Relaxed structures: R-3m LaCuO2(01-12) on P-4m2 Si3Ge(110) [diamond structure (100)]

4 cells of LaCuO2(01-12) on 3 of Si3Ge(110), with [2-1-10] along [1-1-1]; the film is strained by +1.2% and −4.0% in the plane and +1.9% along its normal. The learned potential PET-MAD placed the film on the substrate, for up to three pairs of terminations. DFT then relaxed up to 6 Å on each side of the interface, with the rest of the substrate held and the rest of the film rigid, and the same atoms of each slab alone.

The interface (24 Cu, 27 Ge, 12 H, 24 La, 48 O and 81 Si atoms), relaxed in r2SCAN+rVV10:
216
Lattice="5.4703 5.496 0 -10.9406 5.496 0 0 0 57.6" pbc="T T F"
H -0.571 2.248 7.078
H -7.76 6.045 7.083
H -2.29 6.045 7.083
H 3.181 6.045 7.083
H -6.041 7.744 7.078
H -0.571 7.744 7.078
Si -1.432 1.404 7.951
Si -6.902 6.9 7.951
Si -1.432 6.9 7.951
H -4.695 4.768 8.33
H 0.775 4.768 8.33
H -4.695 10.264 8.33
H -3.507 3.562 8.464
H 1.963 3.562 8.464
H -3.507 9.058 8.464
Ge -0.071 0.074 9.312
Ge -5.541 5.57 9.312
Ge -0.071 5.57 9.312
Si -2.695 2.713 9.37
Si -8.165 8.209 9.37
Si -2.695 8.209 9.37
Si 1.348 1.402 10.684
Si -6.815 4.102 10.685
Si -1.345 4.102 10.685
Si -4.122 6.898 10.684
Si 1.348 6.898 10.684
Si -6.815 9.598 10.685
Ge -8.211 5.493 12.048
Ge -2.741 5.493 12.048
Ge 2.729 5.493 12.048
Si -5.463 2.755 12.064
Si 0.007 2.755 12.064
Si -5.463 8.251 12.064
Si -1.372 1.408 13.419
Si -4.097 4.09 13.429
Si 1.374 4.09 13.429
Si -6.842 6.904 13.419
Si -1.372 6.904 13.419
Si -4.097 9.586 13.429
Ge 0 0 14.793
Si -2.735 2.748 14.793
Si 2.735 2.748 14.793
Ge -5.47 5.496 14.793
Ge 0 5.496 14.793
Si -2.735 8.244 14.793
Si 1.368 1.401 16.16
Si -6.838 4.095 16.16
Si -1.368 4.095 16.16
Si -4.103 6.897 16.16
Si 1.368 6.897 16.16
Si -6.838 9.591 16.16
Si -5.47 2.748 17.528
Si 0 2.748 17.528
Ge -8.205 5.496 17.528
Ge -2.735 5.496 17.528
Ge 2.735 5.496 17.528
Si -5.47 8.244 17.528
Si -1.368 1.401 18.895
Si -4.103 4.095 18.895
Si 1.368 4.095 18.895
Si -6.838 6.897 18.895
Si -1.368 6.897 18.895
Si -4.103 9.591 18.895
Ge 0 0 20.263
Si -2.735 2.748 20.263
Si 2.735 2.748 20.263
Ge -5.47 5.496 20.263
Ge 0 5.496 20.263
Si -2.735 8.244 20.263
Si 1.368 1.401 21.631
Si -6.838 4.095 21.631
Si -1.368 4.095 21.631
Si -4.103 6.897 21.631
Si 1.368 6.897 21.631
Si -6.838 9.591 21.631
Si -5.47 2.748 22.998
Si 0 2.748 22.998
Ge -8.205 5.496 22.998
Ge -2.735 5.496 22.998
Ge 2.735 5.496 22.998
Si -5.47 8.244 22.998
Si -1.368 1.401 24.366
Si -4.103 4.095 24.366
Si 1.368 4.095 24.366
Si -6.838 6.897 24.366
Si -1.368 6.897 24.366
Si -4.103 9.591 24.366
Ge 0 0 25.733
Si -2.735 2.748 25.733
Si 2.735 2.748 25.733
Ge -5.47 5.496 25.733
Ge 0 5.496 25.733
Si -2.735 8.244 25.733
Si 1.361 1.412 27.117
Si -6.862 4.115 27.082
Si -1.368 4.087 27.086
Si -4.117 6.916 27.115
Si 1.372 6.894 27.132
Si -6.848 9.595 27.114
Si -5.505 2.782 28.428
Ge -2.726 5.492 28.425
Si -0.02 2.754 28.479
Ge -8.202 5.508 28.479
Ge 2.741 5.472 28.531
Si -5.499 8.262 28.496
Si -4.144 4.141 29.784
Si -1.391 6.919 29.798
Si -1.37 1.421 29.925
Si 1.303 4.094 29.93
Si -6.831 6.879 29.906
Si -4.11 9.611 29.874
Si -2.999 2.646 31.183
Si -2.944 8.026 31.208
Ge 0.163 0.164 31.34
Si 2.592 2.619 31.29
Ge -5.161 5.738 31.302
Ge 0.179 5.849 31.259
Si -1.046 3.823 31.717
Si -6.771 4.048 31.955
Si -6.499 9.218 32.126
O -0.352 3.098 33.022
Cu -9.4 6.828 32.955
O -6.954 4.219 33.614
O 2.644 5.612 33.771
La -3.909 9.302 34.235
La -2.353 2.288 34.322
Cu -5.794 3.009 34.318
La -6.455 6.64 34.272
Cu 3.786 4.427 34.365
La 0.49 5.053 34.355
O -4.218 7.059 34.47
Cu -3.004 5.814 34.732
O -8.871 6.208 34.759
O 0.827 7.364 35.033
O -1.783 4.544 35.06
O -6.093 8.853 35.279
O -6.4 6.221 36.622
O -3.445 9.209 36.595
O -2.193 2.159 36.706
O 0.588 4.943 36.735
La -8.688 5.989 37.276
Cu -2.333 7.999 37.327
La -1.722 4.469 37.446
Cu -5.218 5.089 37.354
Cu -1.103 0.959 37.455
Cu 1.786 3.849 37.476
La 0.991 7.238 37.455
La -5.644 8.434 37.494
O -1.299 6.781 38.144
O -5.401 10.805 38.149
O -4.019 4.026 38.152
O -8.011 8.165 38.155
O -1.554 4.317 39.861
O -8.392 5.691 39.861
O 1.181 7.065 39.861
O -5.657 8.439 39.861
Cu -0.41 3.148 40.571
La -3.826 3.832 40.575
Cu -7.248 4.522 40.571
Cu 2.325 5.896 40.571
La -1.091 6.58 40.575
Cu -4.513 7.27 40.571
La -7.929 7.954 40.575
La -5.194 10.702 40.575
O 0.734 1.979 41.285
O -6.104 3.353 41.285
O 3.469 4.727 41.285
O -3.369 6.101 41.285
O -3.744 3.769 43.008
O -1.008 6.517 43.008
O -7.846 7.891 43.008
O -5.111 10.639 43.008
La 0.823 1.91 43.722
Cu -2.599 2.599 43.718
La -6.015 3.284 43.722
La 3.558 4.658 43.722
Cu 0.136 5.347 43.718
La -3.28 6.032 43.722
Cu -6.702 6.721 43.718
Cu -3.967 9.469 43.718
O -1.456 1.431 44.433
O 1.279 4.179 44.433
O -5.559 5.553 44.433
O -2.823 8.301 44.433
O 0.949 1.78 46.13
O -5.889 3.155 46.13
O 3.684 4.528 46.13
O -3.154 5.902 46.13
La -1.316 1.299 46.859
La 1.419 4.047 46.859
Cu -2.011 4.751 46.879
La -5.419 5.421 46.859
Cu -8.848 6.125 46.879
Cu 0.725 7.499 46.879
La -2.684 8.169 46.859
Cu -6.113 8.873 46.879
O -0.865 3.588 47.619
O -7.703 4.962 47.619
O 1.87 6.336 47.619
O -4.968 7.71 47.619
O -1.153 1.144 49.222
O 1.582 3.892 49.222
O -5.256 5.266 49.222
O -2.521 8.014 49.222
Cu -4.075 4.077 49.829
Cu -1.34 6.825 49.829
Cu -8.178 8.199 49.829
Cu -5.443 10.947 49.829
La -0.757 3.484 49.952
La -7.595 4.858 49.952
La 1.978 6.232 49.952
La -4.86 7.606 49.952
O -2.932 2.911 50.53
O -0.196 5.659 50.53
O -7.034 7.033 50.53
O -4.299 9.781 50.53

The strained slab of R-3m LaCuO2(01-12) alone (24 Cu, 24 La and 48 O atoms), relaxed in r2SCAN+rVV10:
96
Lattice="5.4703 5.496 0 -10.9406 5.496 0 0 0 30.24" pbc="T T F"
O -0.237 2.981 6.697
O -7.075 4.355 6.697
O 2.498 5.729 6.696
O -4.34 7.103 6.696
La -2.411 2.408 7.306
La 0.325 5.155 7.306
La -6.514 6.529 7.305
La -3.779 9.277 7.306
Cu 0.913 1.819 7.391
Cu -5.924 3.193 7.391
Cu 3.649 4.568 7.39
Cu -3.19 5.941 7.391
O -2.02 4.757 8.018
O -8.858 6.13 8.018
O 0.715 7.504 8.018
O -6.123 8.878 8.018
O -2.287 2.287 9.638
O 0.448 5.035 9.638
O -6.39 6.409 9.637
O -3.655 9.156 9.638
Cu -1.143 1.129 10.37
Cu 1.592 3.876 10.371
La -1.844 4.58 10.4
Cu -5.246 5.251 10.37
La -8.682 5.954 10.401
La 0.891 7.328 10.401
Cu -2.511 7.999 10.37
La -5.947 8.701 10.4
O -4.114 4.104 11.128
O -1.378 6.852 11.128
O -8.216 8.226 11.128
O -5.481 10.974 11.128
O -1.697 4.439 12.838
O -8.535 5.813 12.838
O 1.039 7.187 12.838
O -5.799 8.561 12.838
Cu -0.553 3.269 13.548
Cu -7.39 4.643 13.548
Cu 2.183 6.017 13.548
Cu -4.655 7.391 13.548
La -3.968 3.954 13.552
La -1.233 6.702 13.552
La -8.071 8.076 13.552
La -5.336 10.824 13.552
O 0.591 2.101 14.263
O -6.247 3.475 14.263
O 3.326 4.849 14.263
O -3.512 6.223 14.263
O -3.886 3.891 15.986
O -1.151 6.639 15.986
O -7.989 8.013 15.986
O -5.254 10.761 15.986
La 0.68 2.032 16.7
Cu -2.742 2.721 16.695
La -6.158 3.406 16.7
La 3.415 4.78 16.7
Cu -0.007 5.469 16.695
La -3.423 6.154 16.7
Cu -6.845 6.843 16.695
Cu -4.11 9.591 16.695
O -1.598 1.553 17.41
O 1.137 4.301 17.41
O -5.701 5.675 17.41
O -2.966 8.423 17.41
O 0.806 1.902 19.108
O -6.032 3.276 19.108
O 3.542 4.65 19.108
O -3.296 6.024 19.108
La -1.459 1.421 19.837
La 1.276 4.169 19.837
La -5.561 5.543 19.837
La -2.826 8.291 19.837
Cu -2.153 4.872 19.857
Cu -8.991 6.246 19.857
Cu 0.582 7.62 19.857
Cu -6.256 8.994 19.857
O -1.007 3.71 20.596
O -7.845 5.084 20.596
O 1.728 6.458 20.596
O -5.11 7.832 20.596
O -1.296 1.265 22.199
O 1.439 4.013 22.199
O -5.399 5.387 22.199
O -2.663 8.135 22.199
Cu -0.115 0.077 22.806
Cu 2.62 2.825 22.806
Cu -4.218 4.199 22.806
Cu -1.483 6.947 22.806
La -0.899 3.606 22.929
La -7.737 4.98 22.929
La 1.836 6.354 22.929
La -5.002 7.728 22.929
O -3.074 3.033 23.507
O -0.339 5.781 23.507
O -7.177 7.155 23.507
O -4.441 9.902 23.507
